Relaxed structures from a DFT study of Mg on Ga's site in GaN (P63mc)

They can include metastable forms and reference structures, such as a clean host or a free molecule. Learned potentials proposed many of the starting structures, and made any amorphous part.

A periodic cell (Ga149MgN150, charge -1), relaxed in HSE06:
300
Lattice="15.9242 0 0 -7.9621 13.7908 0 0 0 15.534" pbc="T T T"
Ga 4.775 4.597 -0.001
Ga 7.962 4.597 -0.001
Ga 3.184 7.354 -0.001
Ga 9.554 7.354 -0.001
Ga -1.593 10.113 -0.001
Ga 4.777 10.114 -0.001
Ga 7.96 10.114 -0.001
Ga -3.186 12.872 -0.001
Ga 0 12.871 -0.001
N 6.369 7.355 1.946
N -0.001 1.839 1.953
N 3.184 1.838 1.952
N 6.369 1.837 1.951
N 9.554 1.838 1.952
N 12.739 1.839 1.953
N -1.593 4.597 1.953
N 1.591 4.596 1.951
N 4.776 4.594 1.954
N 7.962 4.594 1.954
N 11.147 4.596 1.951
N -3.185 7.355 1.952
N -0.002 7.355 1.952
N 3.182 7.356 1.954
N 9.556 7.356 1.954
N -4.776 10.114 1.951
N -1.593 10.114 1.953
N 1.59 10.114 1.951
N 4.775 10.115 1.954
N 7.963 10.115 1.954
N -6.37 12.872 1.952
N -3.185 12.871 1.953
N -0.001 12.871 1.953
N 3.183 12.872 1.952
N 6.369 12.873 1.951
Ga 1.592 0.919 2.588
Ga 4.777 0.92 2.588
Ga 7.961 0.92 2.588
Ga 11.146 0.919 2.588
Ga 14.331 0.919 2.589
Ga 0 3.678 2.589
Ga 3.184 3.678 2.587
Ga 6.369 3.677 2.587
Ga 9.554 3.678 2.587
Ga 12.738 3.678 2.589
Ga -1.593 6.436 2.588
Ga 1.592 6.436 2.588
Ga 4.779 6.437 2.584
Ga 7.959 6.437 2.584
Ga 11.146 6.436 2.587
Ga -3.186 9.194 2.588
Ga 0 9.194 2.588
Ga 3.184 9.194 2.587
Ga 6.369 9.191 2.584
Ga 9.554 9.194 2.587
Ga -4.778 11.952 2.588
Ga -1.593 11.952 2.589
Ga 1.592 11.952 2.588
Ga 4.777 11.952 2.587
Ga 7.961 11.952 2.587
N 1.592 0.919 4.541
N 4.777 0.919 4.541
N 7.961 0.919 4.541
N 11.146 0.919 4.541
N 14.331 0.92 4.542
N -0.001 3.677 4.542
N 3.182 3.676 4.539
N 6.369 3.675 4.536
N 9.556 3.676 4.539
N 12.739 3.677 4.542
N -1.593 6.436 4.541
N 1.59 6.435 4.539
N 4.777 6.436 4.537
N 7.961 6.436 4.537
N 11.148 6.435 4.539
N -3.185 9.194 4.541
N -0.001 9.194 4.541
N 3.182 9.195 4.536
N 6.369 9.193 4.537
N 9.556 9.195 4.536
N -4.778 11.952 4.541
N -1.593 11.952 4.542
N 1.591 11.952 4.541
N 4.777 11.954 4.539
N 7.961 11.954 4.539
Ga -0.001 1.839 5.178
Ga 3.184 1.84 5.178
Ga 6.369 1.84 5.179
Ga 9.554 1.84 5.178
Ga 12.738 1.839 5.178
Ga -1.593 4.597 5.178
Ga 1.593 4.598 5.179
Ga 4.777 4.597 5.175
Ga 7.961 4.597 5.175
Ga 11.145 4.598 5.179
Ga -3.186 7.355 5.178
Ga 0 7.355 5.178
Ga 3.185 7.356 5.175
Ga 6.369 7.355 5.19
Ga 9.553 7.356 5.175
Ga -4.779 10.112 5.179
Ga -1.593 10.113 5.178
Ga 1.593 10.112 5.179
Ga 4.777 10.112 5.175
Ga 7.961 10.112 5.175
Ga -6.371 12.871 5.178
Ga -3.186 12.872 5.178
Ga 0 12.872 5.178
Ga 3.185 12.871 5.178
Ga 6.369 12.87 5.179
N -0.001 1.839 7.131
N 3.184 1.837 7.129
N 6.369 1.837 7.13
N 9.554 1.837 7.129
N 12.739 1.839 7.131
N -1.593 4.597 7.131
N 1.592 4.597 7.13
N 4.776 4.589 7.118
N 7.962 4.589 7.118
N 11.146 4.597 7.13
N -3.184 7.356 7.129
N -0.003 7.356 7.129
N 3.177 7.359 7.118
N 6.369 7.355 7.137
N 9.561 7.359 7.119
N -4.776 10.114 7.13
N -1.593 10.114 7.13
N 1.59 10.114 7.13
N 4.77 10.118 7.118
N 7.968 10.118 7.118
N -6.369 12.873 7.129
N -3.185 12.871 7.13
N -0.001 12.871 7.13
N 3.183 12.873 7.129
N 6.369 12.871 7.13
Ga 1.593 0.919 7.768
Ga 4.777 0.92 7.768
Ga 7.961 0.92 7.768
Ga 11.145 0.919 7.768
Ga 14.331 0.918 7.768
Ga 0.001 3.678 7.768
Ga 3.188 3.678 7.77
Ga 6.369 3.682 7.767
Ga 9.55 3.678 7.77
Ga 12.737 3.678 7.768
Ga -1.593 6.437 7.768
Ga 1.594 6.438 7.77
Ga 4.767 6.43 7.781
Ga 7.971 6.43 7.781
Ga 11.144 6.438 7.77
Ga -3.187 9.194 7.768
Ga 0 9.194 7.768
Ga 3.188 9.192 7.767
Ga 6.369 9.205 7.781
Ga 9.55 9.192 7.767
Ga 4.775 11.949 7.77
Ga 7.962 11.949 7.77
Ga -4.779 11.951 7.768
Ga -1.593 11.952 7.767
Ga 1.592 11.951 7.768
N 1.592 0.919 9.72
N 4.777 0.917 9.72
N 7.961 0.917 9.72
N 11.146 0.919 9.72
N 14.331 0.922 9.72
N -0.003 3.676 9.72
N 3.173 3.659 9.719
N 6.369 3.675 9.719
N 9.565 3.659 9.719
N 12.741 3.676 9.72
N -1.593 6.436 9.72
N 1.57 6.436 9.719
N 4.698 6.39 9.69
N 8.04 6.39 9.69
N 11.168 6.436 9.719
N -3.184 9.196 9.72
N -0.003 9.196 9.72
N 3.182 9.195 9.719
N 9.556 9.195 9.719
N 6.369 9.284 9.69
N -4.775 11.953 9.72
N -1.593 11.952 9.72
N 1.589 11.953 9.72
N 4.766 11.971 9.719
N 7.972 11.971 9.719
Ga 4.766 4.606 10.346
Ga 7.972 4.606 10.346
Ga 3.187 7.342 10.346
Ga 9.551 7.342 10.346
Mg 6.369 7.355 10.339
Ga 4.79 10.117 10.346
Ga 7.948 10.117 10.346
Ga 0 1.838 10.354
Ga 3.183 1.835 10.356
Ga 6.369 1.845 10.354
Ga 9.555 1.835 10.356
Ga 12.738 1.838 10.354
Ga -1.593 4.598 10.354
Ga 1.594 4.598 10.351
Ga 11.144 4.598 10.351
Ga -3.182 7.356 10.356
Ga -0.004 7.356 10.356
Ga -4.783 10.11 10.354
Ga -1.593 10.114 10.355
Ga 1.597 10.11 10.354
Ga -6.368 12.874 10.356
Ga -3.185 12.871 10.355
Ga -0.001 12.871 10.355
Ga 3.182 12.874 10.356
Ga 6.369 12.869 10.351
N -0.001 1.839 12.309
N 3.183 1.836 12.311
N 6.369 1.837 12.309
N 9.554 1.836 12.311
N 12.739 1.839 12.309
N -1.593 4.597 12.309
N 1.591 4.596 12.308
N 4.774 4.594 12.309
N 7.964 4.594 12.309
N 11.147 4.596 12.308
N -3.183 7.356 12.311
N -0.003 7.356 12.311
N 3.18 7.354 12.309
N 9.558 7.354 12.309
N -4.777 10.114 12.309
N -1.593 10.114 12.31
N 1.591 10.114 12.309
N 4.775 10.117 12.309
N 7.963 10.117 12.309
N -6.369 12.873 12.311
N -3.185 12.871 12.31
N -0.001 12.871 12.31
N 3.182 12.873 12.311
N 6.369 12.873 12.308
N 6.369 7.355 12.389
Ga 1.592 0.919 12.944
Ga 4.777 0.92 12.943
Ga 7.961 0.92 12.943
Ga 11.146 0.919 12.944
Ga 14.331 0.918 12.942
Ga 0.001 3.678 12.942
Ga 3.187 3.68 12.941
Ga 6.369 3.684 12.937
Ga 9.55 3.68 12.941
Ga 12.737 3.678 12.942
Ga -1.593 6.436 12.944
Ga 1.595 6.437 12.941
Ga 4.79 6.443 12.943
Ga 7.948 6.443 12.943
Ga 11.142 6.437 12.941
Ga -3.187 9.194 12.943
Ga 0.001 9.194 12.943
Ga 3.189 9.191 12.937
Ga 6.369 9.179 12.943
Ga 9.548 9.191 12.937
Ga 4.777 11.948 12.941
Ga 7.961 11.948 12.941
Ga -4.779 11.951 12.943
Ga -1.593 11.952 12.944
Ga 1.592 11.951 12.943
N 1.591 0.92 14.899
N 4.776 0.919 14.898
N 7.961 0.918 14.898
N 11.147 0.92 14.899
N 14.331 0.92 14.897
N -0.001 3.677 14.897
N 3.182 3.675 14.898
N 6.369 3.677 14.897
N 9.556 3.675 14.898
N 12.739 3.677 14.897
N -1.593 6.435 14.899
N 1.589 6.435 14.898
N 4.767 6.43 14.91
N 7.971 6.43 14.91
N 11.149 6.435 14.898
N -3.185 9.194 14.898
N -0.001 9.194 14.898
N 3.183 9.194 14.897
N 6.369 9.205 14.91
N 9.554 9.194 14.897
N -4.777 11.952 14.898
N -1.593 11.952 14.898
N 1.591 11.952 14.898
N 4.775 11.955 14.898
N 7.962 11.955 14.898
Ga -0.001 1.839 15.532
Ga 3.184 1.839 15.532
Ga 6.369 1.841 15.531
Ga 9.554 1.839 15.532
Ga 12.739 1.839 15.532
Ga -1.593 4.597 15.532
Ga 1.592 4.597 15.531
Ga 11.146 4.597 15.531
Ga -3.186 7.355 15.532
Ga 0 7.355 15.532
Ga 6.369 7.355 15.516
Ga -4.78 10.112 15.531
Ga 1.593 10.112 15.531
Ga -6.371 12.871 15.532
Ga 3.185 12.871 15.532
Ga 6.369 12.871 15.531

A periodic cell (Ga149MgN150, charge -1), relaxed in DD-r2SCAN (18.4% exact exchange):
300
Lattice="15.8551 0 0 -7.9275 13.7309 0 0 0 15.4707" pbc="T T T"
Ga -0.001 1.831 -0.001
Ga 12.684 1.831 -0.001
Ga -1.586 4.577 -0.001
Ga -1.586 10.069 -0.001
Ga -3.172 12.816 -0.001
Ga 0 12.816 -0.001
N -0.001 1.831 1.944
N 3.17 1.83 1.944
N 6.341 1.829 1.942
N 9.512 1.83 1.944
N 12.684 1.831 1.944
N -1.586 4.577 1.944
N 1.584 4.576 1.943
N 4.755 4.575 1.945
N 7.927 4.575 1.945
N 11.099 4.576 1.943
N -3.171 7.324 1.944
N -0.002 7.324 1.944
N 3.168 7.324 1.945
N 6.341 7.323 1.937
N 9.515 7.324 1.945
N -4.756 10.07 1.943
N -1.586 10.07 1.945
N 1.583 10.07 1.942
N 4.754 10.071 1.945
N 7.929 10.071 1.945
N -6.342 12.816 1.944
N -3.171 12.815 1.945
N -0.001 12.815 1.944
N 3.17 12.816 1.944
N 6.341 12.817 1.943
Ga 1.585 0.915 2.578
Ga 4.756 0.916 2.578
Ga 7.927 0.916 2.578
Ga 11.098 0.915 2.578
Ga 14.269 0.915 2.578
Ga 0 3.662 2.578
Ga 3.17 3.662 2.577
Ga 6.341 3.661 2.576
Ga 9.512 3.662 2.577
Ga 12.683 3.662 2.578
Ga -1.586 6.408 2.578
Ga 1.585 6.408 2.577
Ga 4.758 6.409 2.573
Ga 7.924 6.409 2.573
Ga 11.098 6.408 2.577
Ga -3.172 9.154 2.578
Ga 0 9.154 2.578
Ga 3.17 9.154 2.576
Ga 6.341 9.151 2.573
Ga 9.513 9.154 2.576
Ga -4.757 11.9 2.578
Ga -1.586 11.9 2.578
Ga 1.585 11.9 2.578
Ga 4.756 11.9 2.577
Ga 7.927 11.9 2.577
N 1.585 0.916 4.522
N 4.756 0.915 4.522
N 7.927 0.915 4.522
N 11.098 0.916 4.522
N 14.269 0.916 4.523
N -0.001 3.662 4.523
N 3.168 3.661 4.52
N 6.341 3.659 4.517
N 9.514 3.661 4.52
N 12.684 3.662 4.523
N -1.586 6.408 4.522
N 1.583 6.407 4.52
N 4.756 6.408 4.518
N 7.926 6.408 4.518
N 11.1 6.407 4.52
N -3.171 9.154 4.522
N -0.001 9.154 4.522
N 3.168 9.155 4.517
N 6.341 9.153 4.518
N 9.514 9.155 4.517
N -4.757 11.9 4.522
N -1.586 11.9 4.523
N 1.584 11.9 4.522
N 4.756 11.902 4.52
N 7.927 11.902 4.52
Ga -0.001 1.831 5.158
Ga 3.17 1.832 5.157
Ga 6.341 1.833 5.158
Ga 9.512 1.832 5.157
Ga 12.683 1.831 5.158
Ga -1.586 4.577 5.158
Ga 1.586 4.578 5.158
Ga 4.757 4.578 5.154
Ga 7.926 4.578 5.154
Ga 11.097 4.578 5.158
Ga -3.173 7.323 5.157
Ga 0 7.323 5.157
Ga 3.171 7.324 5.154
Ga 6.341 7.323 5.168
Ga 9.511 7.324 5.154
Ga -4.759 10.069 5.158
Ga -1.586 10.069 5.158
Ga 1.586 10.069 5.158
Ga 4.756 10.068 5.154
Ga 7.927 10.068 5.154
Ga -6.344 12.815 5.157
Ga -3.172 12.816 5.158
Ga 0 12.816 5.158
Ga 3.171 12.815 5.157
Ga 6.341 12.814 5.158
N -0.001 1.831 7.102
N 3.17 1.829 7.1
N 6.341 1.829 7.101
N 9.513 1.829 7.1
N 12.683 1.831 7.102
N -1.586 4.577 7.102
N 1.585 4.577 7.101
N 4.755 4.569 7.089
N 7.927 4.569 7.089
N 11.098 4.577 7.101
N -3.17 7.324 7.1
N -0.003 7.324 7.1
N 3.163 7.327 7.089
N 6.341 7.323 7.106
N 9.519 7.327 7.089
N -4.755 10.07 7.101
N -1.586 10.07 7.101
N 1.583 10.07 7.101
N 4.749 10.074 7.089
N 7.933 10.074 7.089
N -6.341 12.817 7.1
N -3.171 12.815 7.101
N -0.001 12.815 7.101
N 3.169 12.817 7.1
N 6.341 12.815 7.101
Ga 1.586 0.915 7.737
Ga 4.756 0.917 7.736
Ga 7.927 0.917 7.736
Ga 11.097 0.915 7.737
Ga 14.269 0.914 7.737
Ga 0.001 3.662 7.737
Ga 3.174 3.662 7.738
Ga 6.341 3.666 7.736
Ga 9.509 3.662 7.738
Ga 12.682 3.663 7.737
Ga -1.586 6.409 7.737
Ga 1.587 6.411 7.738
Ga 4.747 6.403 7.749
Ga 7.936 6.403 7.749
Ga 11.095 6.411 7.738
Ga -3.173 9.154 7.736
Ga 0 9.154 7.736
Ga 3.174 9.152 7.736
Ga 6.341 9.164 7.749
Ga 9.509 9.152 7.736
Ga -4.758 11.899 7.736
Ga -1.586 11.9 7.736
Ga 1.586 11.9 7.736
Ga 4.755 11.897 7.738
Ga 7.928 11.897 7.738
N 4.677 6.362 9.65
N 8.006 6.362 9.65
N 6.341 9.245 9.65
N 1.585 0.915 9.68
N 4.757 0.913 9.681
N 7.926 0.913 9.681
N 11.098 0.915 9.68
N 14.269 0.918 9.68
N 3.16 3.643 9.68
N 9.523 3.643 9.68
N -0.003 3.66 9.68
N 6.341 3.658 9.679
N 12.686 3.66 9.68
N -1.586 6.408 9.68
N 1.563 6.408 9.68
N 11.119 6.408 9.68
N -3.17 9.156 9.681
N -0.003 9.156 9.681
N 3.167 9.156 9.679
N 9.515 9.156 9.679
N -4.754 11.901 9.681
N -1.586 11.9 9.68
N 1.582 11.901 9.681
N 4.745 11.919 9.68
N 7.938 11.919 9.68
Ga 0 1.83 10.312
Ga 3.169 1.827 10.315
Ga 6.341 1.836 10.312
Ga 9.514 1.827 10.314
Ga 12.683 1.831 10.312
Ga -1.586 4.578 10.312
Ga 1.587 4.578 10.309
Ga 4.746 4.586 10.305
Ga 7.937 4.586 10.305
Ga 11.096 4.578 10.309
Ga -3.168 7.324 10.315
Ga -0.004 7.324 10.315
Ga 3.173 7.31 10.305
Mg 6.341 7.323 10.296
Ga 9.51 7.31 10.305
Ga -4.762 10.067 10.312
Ga -1.586 10.07 10.314
Ga 1.59 10.067 10.312
Ga 4.768 10.073 10.305
Ga 7.914 10.073 10.305
Ga -6.34 12.818 10.315
Ga -3.171 12.815 10.314
Ga -0.001 12.815 10.314
Ga 3.168 12.818 10.314
Ga 6.341 12.813 10.309
N -0.001 1.831 12.259
N 3.17 1.828 12.261
N 6.341 1.829 12.259
N 9.513 1.828 12.261
N 12.683 1.831 12.259
N -1.586 4.577 12.259
N 1.584 4.576 12.258
N 4.753 4.573 12.259
N 7.93 4.573 12.259
N 11.099 4.576 12.258
N -3.169 7.324 12.261
N -0.003 7.324 12.261
N 3.166 7.323 12.259
N 6.341 7.323 12.338
N 9.517 7.323 12.259
N -4.756 10.07 12.259
N -1.586 10.07 12.26
N 1.584 10.07 12.259
N 4.754 10.074 12.259
N 7.929 10.074 12.259
N -6.341 12.817 12.261
N -3.171 12.815 12.26
N -0.001 12.815 12.26
N 3.169 12.817 12.261
N 6.341 12.817 12.258
Ga 1.585 0.915 12.892
Ga 4.756 0.917 12.891
Ga 7.926 0.917 12.891
Ga 11.098 0.915 12.892
Ga 14.269 0.914 12.89
Ga 0.001 3.662 12.89
Ga 3.174 3.664 12.889
Ga 6.341 3.668 12.885
Ga 9.509 3.664 12.889
Ga 12.682 3.662 12.89
Ga -1.586 6.408 12.892
Ga 1.588 6.409 12.889
Ga 4.769 6.415 12.889
Ga 7.914 6.415 12.889
Ga 11.094 6.409 12.889
Ga 6.341 9.139 12.889
Ga -3.173 9.154 12.891
Ga 0.001 9.154 12.891
Ga 3.176 9.151 12.885
Ga 9.507 9.151 12.885
Ga -4.758 11.899 12.891
Ga -1.586 11.9 12.892
Ga 1.585 11.899 12.891
Ga 4.756 11.896 12.889
Ga 7.926 11.896 12.889
N 1.584 0.916 14.838
N 4.756 0.915 14.837
N 7.927 0.915 14.837
N 11.098 0.916 14.838
N 14.269 0.916 14.836
N -0.001 3.661 14.836
N 3.168 3.659 14.837
N 6.341 3.661 14.836
N 9.514 3.659 14.837
N 12.684 3.661 14.836
N -1.586 6.407 14.838
N 1.582 6.407 14.837
N 4.746 6.402 14.849
N 7.936 6.402 14.849
N 11.101 6.407 14.837
N -3.171 9.154 14.837
N -0.001 9.154 14.837
N 3.17 9.154 14.836
N 6.341 9.165 14.849
N 9.513 9.154 14.836
N -4.757 11.901 14.837
N -1.586 11.9 14.838
N 1.584 11.901 14.837
N 4.755 11.903 14.837
N 7.928 11.903 14.837
Ga 3.17 1.831 15.469
Ga 6.341 1.833 15.467
Ga 9.512 1.831 15.469
Ga 1.585 4.577 15.468
Ga 4.755 4.578 15.469
Ga 7.928 4.578 15.469
Ga 11.097 4.577 15.468
Ga -3.172 7.323 15.469
Ga 0 7.323 15.469
Ga 3.17 7.322 15.469
Ga 6.341 7.323 15.452
Ga 9.512 7.322 15.469
Ga -4.759 10.068 15.467
Ga 1.587 10.068 15.467
Ga 4.757 10.07 15.469
Ga 7.926 10.07 15.469
Ga -6.343 12.815 15.469
Ga 3.171 12.816 15.469
Ga 6.341 12.815 15.468

A periodic cell (Ga149MgN150, charge -1), relaxed in r2SCAN:
300
Lattice="15.919 0 0 -7.9595 13.7863 0 0 0 15.5531" pbc="T T T"
Ga -0.002 1.839 -0.001
Ga 3.182 1.839 -0.001
Ga 9.55 1.839 -0.001
Ga 12.734 1.839 -0.001
Ga -1.593 4.595 -0.001
Ga 4.773 4.596 0
Ga 7.959 4.596 0
Ga -3.186 7.352 -0.001
Ga -0.001 7.352 -0.001
Ga 3.182 7.352 0
Ga 9.55 7.352 0
Ga -1.593 10.11 0
Ga 4.775 10.111 0
Ga 7.957 10.111 0
Ga -6.37 12.867 -0.001
Ga -3.185 12.868 0
Ga -0.001 12.868 0
Ga 3.183 12.867 -0.001
N 6.366 7.353 1.947
N -0.002 1.838 1.954
N 3.182 1.837 1.953
N 6.366 1.837 1.952
N 9.55 1.837 1.953
N 12.734 1.838 1.954
N -1.593 4.595 1.954
N 1.59 4.595 1.952
N 4.774 4.593 1.955
N 7.959 4.593 1.955
N 11.143 4.595 1.952
N -3.184 7.353 1.953
N -0.002 7.353 1.953
N 3.18 7.354 1.955
N 9.552 7.354 1.955
N -4.776 10.111 1.952
N -1.593 10.11 1.954
N 1.589 10.111 1.952
N 4.773 10.112 1.955
N 7.96 10.112 1.955
N -6.368 12.868 1.953
N -3.185 12.867 1.954
N -0.002 12.867 1.954
N 3.182 12.868 1.953
N 6.366 12.868 1.952
Ga 1.591 0.919 2.592
Ga 4.775 0.92 2.592
Ga 7.958 0.92 2.592
Ga 11.142 0.919 2.592
Ga 14.326 0.919 2.593
Ga -0.001 3.677 2.593
Ga 3.183 3.677 2.592
Ga 6.366 3.676 2.591
Ga 9.55 3.677 2.592
Ga 12.733 3.677 2.593
Ga -1.593 6.434 2.592
Ga 1.591 6.434 2.592
Ga 4.777 6.435 2.589
Ga 7.956 6.435 2.589
Ga 11.142 6.434 2.592
Ga -3.186 9.191 2.592
Ga -0.001 9.191 2.592
Ga 3.182 9.191 2.591
Ga 6.366 9.188 2.589
Ga 9.55 9.191 2.591
Ga -4.777 11.948 2.592
Ga -1.593 11.948 2.593
Ga 1.591 11.948 2.592
Ga 4.774 11.948 2.592
Ga 7.958 11.948 2.592
N 1.59 0.919 4.545
N 4.774 0.919 4.545
N 7.958 0.919 4.545
N 11.142 0.919 4.545
N 14.326 0.92 4.546
N -0.002 3.676 4.546
N 3.181 3.675 4.543
N 6.366 3.674 4.541
N 9.552 3.675 4.543
N 12.734 3.676 4.546
N -1.593 6.434 4.545
N 1.589 6.433 4.543
N 4.775 6.434 4.542
N 7.957 6.434 4.542
N 11.144 6.433 4.543
N -3.185 9.191 4.545
N -0.002 9.191 4.545
N 3.18 9.192 4.541
N 6.366 9.19 4.542
N 9.552 9.192 4.541
N -4.777 11.948 4.545
N -1.593 11.948 4.546
N 1.59 11.948 4.545
N 4.774 11.95 4.543
N 7.958 11.95 4.543
Ga -0.001 1.838 5.186
Ga 3.183 1.839 5.186
Ga 6.366 1.84 5.186
Ga 9.55 1.839 5.186
Ga 12.734 1.838 5.186
Ga -1.593 4.596 5.186
Ga 1.592 4.596 5.187
Ga 4.775 4.596 5.183
Ga 7.957 4.596 5.183
Ga 11.141 4.596 5.187
Ga -3.186 7.353 5.186
Ga -0.001 7.353 5.186
Ga 3.183 7.353 5.183
Ga 6.366 7.353 5.198
Ga 9.549 7.353 5.183
Ga -4.779 10.109 5.186
Ga -1.593 10.11 5.186
Ga 1.592 10.109 5.186
Ga 4.774 10.109 5.183
Ga 7.958 10.109 5.183
Ga -6.37 12.867 5.186
Ga -3.186 12.868 5.186
Ga -0.001 12.868 5.186
Ga 3.183 12.867 5.186
Ga 6.366 12.866 5.187
N -0.001 1.838 7.138
N 3.182 1.836 7.136
N 6.366 1.836 7.138
N 9.55 1.836 7.136
N 12.734 1.838 7.138
N -1.593 4.596 7.138
N 1.591 4.596 7.138
N 4.774 4.588 7.126
N 7.959 4.588 7.126
N 11.142 4.596 7.138
N -3.183 7.354 7.136
N -0.003 7.353 7.136
N 3.175 7.356 7.126
N 6.366 7.353 7.145
N 9.557 7.356 7.126
N -4.775 10.111 7.138
N -1.593 10.11 7.138
N 1.589 10.111 7.138
N 4.768 10.115 7.126
N 7.965 10.115 7.126
N -6.368 12.869 7.136
N -3.185 12.867 7.138
N -0.002 12.867 7.138
N 3.181 12.869 7.136
N 6.366 12.867 7.138
Ga 1.591 0.919 7.779
Ga 4.775 0.92 7.778
Ga 7.958 0.92 7.778
Ga 11.141 0.919 7.779
Ga 14.326 0.918 7.779
Ga 0 3.677 7.779
Ga 3.186 3.677 7.78
Ga 6.366 3.681 7.778
Ga 9.547 3.677 7.78
Ga 12.732 3.677 7.779
Ga -1.593 6.435 7.779
Ga 1.593 6.437 7.78
Ga 4.765 6.428 7.792
Ga 7.968 6.428 7.792
Ga 11.14 6.437 7.78
Ga -3.186 9.191 7.778
Ga 0 9.191 7.778
Ga 3.186 9.189 7.778
Ga 6.366 9.202 7.792
Ga 9.546 9.189 7.778
Ga -4.778 11.948 7.778
Ga -1.593 11.948 7.777
Ga 1.591 11.948 7.778
Ga 4.773 11.945 7.78
Ga 7.959 11.945 7.78
N 1.591 0.919 9.731
N 4.775 0.917 9.731
N 7.957 0.917 9.731
N 11.142 0.919 9.731
N 14.326 0.922 9.731
N -0.004 3.675 9.731
N 3.172 3.658 9.73
N 6.366 3.674 9.73
N 9.561 3.658 9.73
N 12.736 3.675 9.731
N -1.593 6.434 9.731
N 1.569 6.434 9.73
N 4.697 6.389 9.701
N 8.036 6.389 9.701
N 11.164 6.434 9.73
N -3.183 9.193 9.731
N -0.003 9.193 9.731
N 3.18 9.192 9.729
N 9.552 9.192 9.729
N 6.366 9.281 9.701
N -4.774 11.949 9.731
N -1.593 11.948 9.73
N 1.588 11.949 9.731
N 4.763 11.967 9.73
N 7.969 11.967 9.73
Ga -0.001 1.838 10.368
Ga 3.181 1.835 10.37
Ga 6.366 1.844 10.368
Ga 9.551 1.835 10.37
Ga 12.733 1.838 10.368
Ga -1.593 4.596 10.368
Ga 1.593 4.597 10.365
Ga 4.764 4.605 10.36
Ga 7.969 4.605 10.36
Ga 11.14 4.597 10.365
Ga 3.186 7.339 10.36
Ga 9.547 7.339 10.36
Ga -3.182 7.353 10.37
Ga -0.005 7.353 10.37
Mg 6.366 7.353 10.352
Ga -4.782 10.107 10.368
Ga -1.593 10.111 10.369
Ga 1.596 10.107 10.368
Ga 4.788 10.114 10.36
Ga 7.945 10.114 10.36
Ga -6.367 12.87 10.37
Ga -3.185 12.867 10.369
Ga -0.002 12.867 10.369
Ga 3.18 12.87 10.37
Ga 6.366 12.865 10.365
N -0.001 1.838 12.323
N 3.182 1.836 12.325
N 6.366 1.837 12.323
N 9.551 1.836 12.325
N 12.734 1.838 12.323
N -1.593 4.596 12.323
N 1.59 4.595 12.322
N 4.772 4.593 12.323
N 7.961 4.593 12.323
N 11.143 4.595 12.322
N -3.183 7.353 12.325
N -0.004 7.353 12.325
N 3.178 7.352 12.323
N 9.554 7.352 12.323
N -4.776 10.111 12.323
N -1.593 10.111 12.324
N 1.59 10.111 12.323
N 4.773 10.114 12.323
N 7.959 10.114 12.323
N -6.367 12.869 12.325
N -3.185 12.867 12.324
N -0.002 12.867 12.324
N 3.181 12.869 12.325
N 6.366 12.868 12.322
N 6.366 7.353 12.401
Ga 1.591 0.919 12.961
Ga 4.775 0.92 12.96
Ga 7.957 0.92 12.96
Ga 11.142 0.919 12.961
Ga 14.326 0.918 12.959
Ga 0 3.677 12.959
Ga 3.186 3.679 12.958
Ga 6.366 3.683 12.954
Ga 9.547 3.679 12.958
Ga 12.732 3.677 12.959
Ga -1.593 6.434 12.961
Ga 1.595 6.436 12.958
Ga 4.788 6.442 12.96
Ga 7.945 6.442 12.96
Ga 11.138 6.436 12.958
Ga -3.187 9.191 12.96
Ga 0 9.191 12.96
Ga 3.188 9.188 12.954
Ga 6.366 9.175 12.96
Ga 9.545 9.188 12.954
Ga -4.778 11.947 12.96
Ga -1.593 11.948 12.961
Ga 1.591 11.947 12.96
Ga 4.775 11.944 12.958
Ga 7.958 11.944 12.958
N 1.59 0.92 14.916
N 4.774 0.918 14.915
N 7.958 0.918 14.915
N 11.142 0.92 14.916
N 14.326 0.92 14.914
N -0.002 3.676 14.914
N 3.181 3.674 14.915
N 6.366 3.676 14.914
N 9.552 3.674 14.915
N 12.735 3.676 14.914
N -1.593 6.433 14.916
N 1.588 6.433 14.915
N 4.765 6.428 14.927
N 7.968 6.428 14.927
N 11.145 6.433 14.915
N -3.185 9.191 14.915
N -0.002 9.191 14.915
N 3.182 9.191 14.914
N 6.366 9.202 14.927
N 9.55 9.191 14.914
N -4.776 11.949 14.915
N -1.593 11.948 14.915
N 1.59 11.949 14.915
N 4.773 11.951 14.915
N 7.959 11.951 14.915
Ga 6.366 7.353 15.537
Ga 6.366 1.841 15.551
Ga 1.591 4.596 15.551
Ga 11.141 4.596 15.551
Ga -4.779 10.109 15.551
Ga 1.592 10.109 15.551
Ga 6.366 12.867 15.551
